Relaxed structures: Zr2NiGeSi

Biaxial strain was applied to Zr2NiGeSi in the (001) plane. Positive strain is tensile. Indices refer to the conventional cell of the ordered crystal (C2/m). The atoms and the rest of the lattice relaxed, so that the only stress is the imposed one.

Zr2NiGeSi (C2/m), relaxed in r2SCAN:
{"group": "C2/m", "cell": {"a": 9.883, "b": 3.906, "c": 9.618, "beta": 118.03}, "sites": [["Ge", "4i", 0.022, 0.5, 0.8788], ["Ni", "4i", 0.2229, 0.5, 0.3601], ["Si", "4i", 0.1452, 0.5, 0.5646], ["Zr", "4i", 0.0002, 0, 0.6707], ["Zr", "4i", 0.1892, 0, 0.1067]]}

Zr2NiGeSi (C2/m), relaxed in PBEsol:
{"group": "C2/m", "cell": {"a": 9.821, "b": 3.881, "c": 9.54, "beta": 117.93}, "sites": [["Ge", "4i", 0.0231, 0.5, 0.8794], ["Ni", "4i", 0.2219, 0.5, 0.3591], ["Si", "4i", 0.1451, 0.5, 0.5645], ["Zr", "4i", 0.001, 0, 0.6712], ["Zr", "4i", 0.189, 0, 0.107]]}

Zr2NiGeSi (C2/m), relaxed in HSE06:
{"group": "C2/m", "cell": {"a": 9.826, "b": 3.918, "c": 9.592, "beta": 118.13}, "sites": [["Ge", "4i", 0.0207, 0.5, 0.8778], ["Ni", "4i", 0.2245, 0.5, 0.3603], ["Si", "4i", 0.1454, 0.5, 0.5648], ["Zr", "4i", 0.001, 0, 0.3292], ["Zr", "4i", 0.1883, 0, 0.1044]]}

Zr2NiGeSi (C2/m), -2.4% biaxial strain in the (001) plane, relaxed in r2SCAN:
{"group": "C2/m", "cell": {"a": 9.647, "b": 3.813, "c": 9.719, "beta": 117.08}, "sites": [["Ge", "4i", 0.0248, 0.5, 0.8806], ["Ni", "4i", 0.2203, 0.5, 0.3508], ["Si", "4i", 0.1475, 0.5, 0.5606], ["Zr", "4i", 0, 0, 0.3298], ["Zr", "4i", 0.189, 0, 0.1083]]}

Zr2NiGeSi (C2/m), -2.4% biaxial strain in the (001) plane, relaxed in PBEsol:
{"group": "C2/m", "cell": {"a": 9.585, "b": 3.788, "c": 9.645, "beta": 116.95}, "sites": [["Ge", "4i", 0.0257, 0.5, 0.8812], ["Ni", "4i", 0.2192, 0.5, 0.3496], ["Si", "4i", 0.1475, 0.5, 0.5602], ["Zr", "4i", 0.0009, 0, 0.6709], ["Zr", "4i", 0.1889, 0, 0.1085]]}

Zr2NiGeSi (C2/m), -2.4% biaxial strain in the (001) plane, relaxed in HSE06:
{"group": "C2/m", "cell": {"a": 9.593, "b": 3.822, "c": 9.686, "beta": 117.19}, "sites": [["Ge", "4i", 0.0235, 0.5, 0.8794], ["Ni", "4i", 0.2218, 0.5, 0.3524], ["Si", "4i", 0.1472, 0.5, 0.5608], ["Zr", "4i", 0.0006, 0, 0.3297], ["Zr", "4i", 0.1878, 0, 0.1061]]}

Zr2NiGeSi (C2/m), -1.2% biaxial strain in the (001) plane, relaxed in r2SCAN:
{"group": "C2/m", "cell": {"a": 9.765, "b": 3.86, "c": 9.673, "beta": 117.57}, "sites": [["Ge", "4i", 0.0237, 0.5, 0.8797], ["Ni", "4i", 0.2214, 0.5, 0.3543], ["Si", "4i", 0.1467, 0.5, 0.5624], ["Zr", "4i", 0.0001, 0, 0.3297], ["Zr", "4i", 0.189, 0, 0.1077]]}

Zr2NiGeSi (C2/m), -1.2% biaxial strain in the (001) plane, relaxed in PBEsol:
{"group": "C2/m", "cell": {"a": 9.703, "b": 3.834, "c": 9.597, "beta": 117.45}, "sites": [["Ge", "4i", 0.0247, 0.5, 0.8804], ["Ni", "4i", 0.2204, 0.5, 0.3532], ["Si", "4i", 0.1467, 0.5, 0.5622], ["Zr", "4i", 0.0007, 0, 0.6709], ["Zr", "4i", 0.1889, 0, 0.108]]}

Zr2NiGeSi (C2/m), -1.2% biaxial strain in the (001) plane, relaxed in HSE06:
{"group": "C2/m", "cell": {"a": 9.712, "b": 3.869, "c": 9.645, "beta": 117.68}, "sites": [["Ge", "4i", 0.0225, 0.5, 0.8786], ["Ni", "4i", 0.223, 0.5, 0.3553], ["Si", "4i", 0.1467, 0.5, 0.5625], ["Zr", "4i", 0.0008, 0, 0.3296], ["Zr", "4i", 0.1878, 0, 0.1055]]}

Zr2NiGeSi (C2/m), +1.2% biaxial strain in the (001) plane, relaxed in r2SCAN:
{"group": "C2/m", "cell": {"a": 10.002, "b": 3.954, "c": 9.554, "beta": 118.51}, "sites": [["Ge", "4i", 0.0191, 0.5, 0.8775], ["Ni", "4i", 0.2251, 0.5, 0.3692], ["Si", "4i", 0.143, 0.5, 0.5674], ["Zr", "4i", 0.0013, 0, 0.6718], ["Zr", "4i", 0.1897, 0, 0.1048]]}

Zr2NiGeSi (C2/m), +1.2% biaxial strain in the (001) plane, relaxed in PBEsol:
{"group": "C2/m", "cell": {"a": 9.939, "b": 3.928, "c": 9.484, "beta": 118.42}, "sites": [["Ge", "4i", 0.021, 0.5, 0.8781], ["Ni", "4i", 0.2238, 0.5, 0.3663], ["Si", "4i", 0.1434, 0.5, 0.5668], ["Zr", "4i", 0.0018, 0, 0.6719], ["Zr", "4i", 0.189, 0, 0.1054]]}

Zr2NiGeSi (C2/m), +1.2% biaxial strain in the (001) plane, relaxed in HSE06:
{"group": "C2/m", "cell": {"a": 9.947, "b": 3.963, "c": 9.536, "beta": 118.57}, "sites": [["Ge", "4i", 0.0184, 0.5, 0.8768], ["Ni", "4i", 0.2262, 0.5, 0.3674], ["Si", "4i", 0.1437, 0.5, 0.5674], ["Zr", "4i", 0.0004, 0, 0.3284], ["Zr", "4i", 0.1889, 0, 0.1028]]}

Zr2NiGeSi (C2/m), +2.4% biaxial strain in the (001) plane, relaxed in r2SCAN:
{"group": "C2/m", "cell": {"a": 10.121, "b": 4.001, "c": 9.513, "beta": 118.97}, "sites": [["Ge", "4i", 0.0172, 0.5, 0.8762], ["Ni", "4i", 0.2267, 0.5, 0.3746], ["Si", "4i", 0.1422, 0.5, 0.5687], ["Zr", "4i", 0.0025, 0, 0.6724], ["Zr", "4i", 0.1896, 0, 0.103]]}

Zr2NiGeSi (C2/m), +2.4% biaxial strain in the (001) plane, relaxed in PBEsol:
{"group": "C2/m", "cell": {"a": 10.056, "b": 3.974, "c": 9.443, "beta": 118.88}, "sites": [["Ge", "4i", 0.0193, 0.5, 0.8769], ["Ni", "4i", 0.2255, 0.5, 0.3715], ["Si", "4i", 0.1425, 0.5, 0.5682], ["Zr", "4i", 0.0028, 0, 0.6724], ["Zr", "4i", 0.1889, 0, 0.1036]]}

Zr2NiGeSi (C2/m), +2.4% biaxial strain in the (001) plane, relaxed in HSE06:
{"group": "C2/m", "cell": {"a": 10.065, "b": 4.01, "c": 9.49, "beta": 119.0}, "sites": [["Ge", "4i", 0.0163, 0.5, 0.8757], ["Ni", "4i", 0.2276, 0.5, 0.373], ["Si", "4i", 0.1426, 0.5, 0.5688], ["Zr", "4i", 0.0009, 0, 0.6725], ["Zr", "4i", 0.1891, 0, 0.101]]}

Zr2NiGeSi (C2/m), +2.4% biaxial strain in the (001) plane, other dimensions held, relaxed in r2SCAN:
{"group": "C2/m", "cell": {"a": 10.121, "b": 4.001, "c": 9.667, "beta": 118.6}, "sites": [["Ge", "4i", 0.0188, 0.5, 0.8769], ["Ni", "4i", 0.2256, 0.5, 0.3704], ["Si", "4i", 0.1435, 0.5, 0.5678], ["Zr", "4i", 0.0006, 0, 0.671], ["Zr", "4i", 0.1895, 0, 0.1047]]}

Zr2NiGeSi (C2/m), +2.4% biaxial strain in the (001) plane, other dimensions held, relaxed in PBEsol:
{"group": "C2/m", "cell": {"a": 10.056, "b": 3.974, "c": 9.59, "beta": 118.5}, "sites": [["Ge", "4i", 0.0207, 0.5, 0.8776], ["Ni", "4i", 0.2243, 0.5, 0.3673], ["Si", "4i", 0.1439, 0.5, 0.5673], ["Zr", "4i", 0.0011, 0, 0.6711], ["Zr", "4i", 0.1888, 0, 0.1053]]}

Zr2NiGeSi (C2/m), +2.4% biaxial strain in the (001) plane, other dimensions held, relaxed in HSE06:
{"group": "C2/m", "cell": {"a": 10.065, "b": 4.01, "c": 9.642, "beta": 118.68}, "sites": [["Ge", "4i", 0.0179, 0.5, 0.8763], ["Ni", "4i", 0.2268, 0.5, 0.3686], ["Si", "4i", 0.144, 0.5, 0.5679], ["Zr", "4i", 0.0012, 0, 0.3291], ["Zr", "4i", 0.1887, 0, 0.1025]]}
